Relaxed structures from a DFT study of these cases:
- an inhibitor layer of benzenethiol (bound by PhSH + OH* → C6H5S* + H2O) on amorphous Al2O3 with 7.2 OH per nm²
- a full inhibitor layer of benzenethiol (bound by PhSH + OH* → C6H5S* + H2O) on amorphous Al2O3 with 7.2 OH per nm²

They can include metastable forms and reference structures, such as a clean host or a free molecule. Learned potentials proposed many of the starting structures, and made any amorphous part.

A slab (Al36H14O61), relaxed in r2SCAN+rVV10 with the first 52 atoms held:
111
Lattice="10.3634 0 0 -0.0736 10.699 0 0 0 32.5" pbc="T T F"
H 0.559 4.656 6
H 9.607 0.713 6.199
H 5.632 10.403 6.731
O 0.467 5.129 6.829
O 9.748 10.666 6.761
H 9.216 6.821 7.071
O 5.081 10.394 7.52
H 5.85 3.325 7.611
H 1.074 0.032 7.696
O 8.667 6.339 7.703
O 9.895 2.857 7.856
O 7.309 9.059 7.923
O 7.394 1.112 8.008
O 5.21 2.731 8.013
O 2.407 3.369 8.13
Al 9.449 4.684 8.081
Al 1.776 5.05 8.104
O 2.843 6.349 8.106
Al 8.641 10.293 8.097
O 1.708 0.529 8.281
Al 1.059 2.227 8.485
Al 5.694 1.061 8.626
O 7.882 4.029 8.639
O 9.609 8.793 8.656
Al 8.473 2.212 8.85
Al 5.698 9.097 8.78
Al 8.071 7.672 8.858
O 3.776 9.044 9.201
Al 3.864 3.176 9.336
O 0.419 4.942 9.326
O 9.387 0.712 9.424
Al 3.141 7.388 9.432
O 4.031 1.361 9.509
O 6.329 7.542 9.528
Al 2.936 10.63 9.5
O 5.972 10.427 9.972
Al 6.879 4.149 10.114
O 0.801 2.328 10.245
O 5.134 4.168 10.174
Al 10.305 8.272 10.16
O 1.593 7.613 10.329
O 9.011 7.104 10.36
O 7.605 2.534 10.503
O 2.728 4.054 10.619
Al 0.226 0.58 10.739
O 4.096 6.629 10.674
Al 0.954 4.024 10.781
O 1.936 10.629 10.955
O 7.274 5.504 11.122
Al 5.875 6.843 11.183
O 9.971 9.604 11.252
Al 4.009 4.947 11.604
Al 5.887 10.122 11.642
Al 8.892 5.934 11.701
O 10.054 4.546 11.953
Al 8.015 1.818 12.088
Al 1.987 7.267 12.083
O 9.744 1.33 12.21
O 6.371 8.449 12.192
O 4.388 10.534 12.501
O 6.89 0.553 12.576
O 2.476 5.649 12.568
O 5.235 5.971 12.621
O 0.265 7.421 12.662
Al 2.552 10.396 12.69
O 4.512 3.569 12.77
Al 10.093 9.123 12.898
O 2.732 8.533 13.064
O 7.631 3.125 13.179
O 2.307 1.427 13.322
O 8.611 5.926 13.511
O 0.877 10.225 13.533
Al 0.396 1.205 13.711
Al 3.492 2.587 13.832
Al 6.011 3.334 13.782
Al 9.671 4.359 13.808
Al 7.061 8.505 13.872
Al 5.342 0.233 14.044
O 8.812 8.618 13.961
O 0.302 2.914 14.343
Al 2.266 5.353 14.311
Al 5.127 6.141 14.325
O 5.07 1.912 14.497
O 0.546 5.511 14.533
Al 9.956 7.037 14.46
H 1.247 3.25 14.657
O 2.62 3.737 14.799
O 6.488 7.144 14.806
O 6.616 9.99 14.787
O 9.396 0.921 14.921
O 6.044 4.715 14.918
O 3.49 6.566 14.879
Al 2.843 8.334 14.934
O 3.88 9.99 14.906
Al 7.64 5.626 15.094
O 0.978 8.043 15.173
O 8.653 4.134 15.342
Al 8.043 10.651 15.653
Al 9.169 2.51 15.864
O 8.853 6.738 15.942
H 3.884 10.063 15.877
H 0.825 8.378 16.065
H 8.569 7.583 16.349
O 7.61 1.558 16.363
O 3.006 8.615 16.69
O 8.492 9.415 16.787
H 6.997 1.772 17.066
O 10.115 2.467 17.293
H 3.024 7.871 17.29
H 0.332 3.19 17.526
H 8.969 9.67 17.579

A slab (Al36C12H22O59S2), relaxed in r2SCAN+rVV10 with the first 52 atoms held:
131
Lattice="10.3634 0 0 -0.0736 10.699 0 0 0 32.5" pbc="T T F"
H 0.559 4.656 6
H 9.607 0.713 6.199
H 5.632 10.403 6.731
O 0.467 5.129 6.829
O 9.748 10.666 6.761
H 9.216 6.821 7.071
O 5.081 10.394 7.52
H 5.85 3.325 7.611
H 1.074 0.032 7.696
O 8.667 6.339 7.703
O 9.895 2.857 7.856
O 7.309 9.059 7.923
O 7.394 1.112 8.008
O 5.21 2.731 8.013
O 2.407 3.369 8.13
Al 9.449 4.684 8.081
Al 1.776 5.05 8.104
O 2.843 6.349 8.106
Al 8.641 10.293 8.097
O 1.708 0.529 8.281
Al 1.059 2.227 8.485
Al 5.694 1.061 8.626
O 7.882 4.029 8.639
O 9.609 8.793 8.656
Al 8.473 2.212 8.85
Al 5.698 9.097 8.78
Al 8.071 7.672 8.858
O 3.776 9.044 9.201
Al 3.864 3.176 9.336
O 0.419 4.942 9.326
O 9.387 0.712 9.424
Al 3.141 7.388 9.432
O 4.031 1.361 9.509
O 6.329 7.542 9.528
Al 2.936 10.63 9.5
O 5.972 10.427 9.972
Al 6.879 4.149 10.114
O 0.801 2.328 10.245
O 5.134 4.168 10.174
Al 10.305 8.272 10.16
O 1.593 7.613 10.329
O 9.011 7.104 10.36
O 7.605 2.534 10.503
O 2.728 4.054 10.619
Al 0.226 0.58 10.739
O 4.096 6.629 10.674
Al 0.954 4.024 10.781
O 1.936 10.629 10.955
O 7.274 5.504 11.122
Al 5.875 6.843 11.183
O 9.971 9.604 11.252
Al 4.009 4.947 11.604
Al 5.898 10.108 11.634
Al 8.885 5.933 11.7
O 10.056 4.555 11.951
Al 8.01 1.817 12.088
Al 1.994 7.269 12.084
O 9.737 1.318 12.221
O 6.386 8.442 12.187
O 4.397 10.533 12.469
O 6.888 0.545 12.579
O 2.473 5.648 12.567
O 5.236 5.974 12.622
O 0.286 7.448 12.689
Al 2.565 10.4 12.699
O 4.508 3.574 12.773
Al 10.094 9.142 12.897
O 2.751 8.534 13.054
O 7.613 3.111 13.18
O 2.302 1.439 13.316
O 8.619 5.947 13.505
O 0.887 10.227 13.543
Al 0.405 1.209 13.717
Al 3.482 2.599 13.834
Al 6.003 3.338 13.79
Al 9.692 4.391 13.808
Al 7.071 8.501 13.871
Al 5.358 0.249 14
O 8.821 8.648 13.971
O 0.296 2.925 14.327
Al 2.27 5.363 14.317
Al 5.132 6.142 14.33
O 5.055 1.908 14.489
O 0.554 5.53 14.536
Al 9.979 7.065 14.474
H 1.232 3.258 14.671
O 2.618 3.747 14.803
O 6.492 7.146 14.803
O 3.787 10.036 14.841
O 6.589 9.979 14.774
O 6.048 4.718 14.922
O 3.493 6.585 14.86
Al 2.871 8.352 14.913
O 9.431 0.914 14.974
Al 7.644 5.645 15.1
O 1.035 8.046 15.229
O 8.653 4.153 15.315
Al 8.01 10.659 15.647
H 3.696 10.41 15.737
Al 9.11 2.525 15.827
O 8.863 6.76 15.919
O 7.524 1.599 16.228
H 0.943 8.171 16.187
H 8.582 7.574 16.383
H 6.791 1.793 16.822
O 8.419 9.449 16.818
H 2.084 0.356 17.254
S 3.189 8.361 17.281
H 9.002 9.671 17.545
C 3.107 0.425 17.61
S -0.018 2.598 17.686
H 3.019 2.55 17.803
C 3.801 9.955 17.75
C 3.636 1.67 17.935
H 1.477 5.038 18.055
C 9.863 4.222 18.242
C 0.451 5.237 18.344
C 5.101 10.069 18.261
C 4.925 1.768 18.45
H 5.707 9.177 18.365
C 5.683 0.611 18.625
H 7.804 3.699 18.561
C 8.542 4.492 18.612
H 5.321 2.735 18.739
C 0.09 6.494 18.818
H 0.85 7.264 18.901
H 6.683 0.672 19.043
C 8.18 5.754 19.067
C 9.137 6.758 19.178
H 7.152 5.947 19.354
H 8.856 7.734 19.555
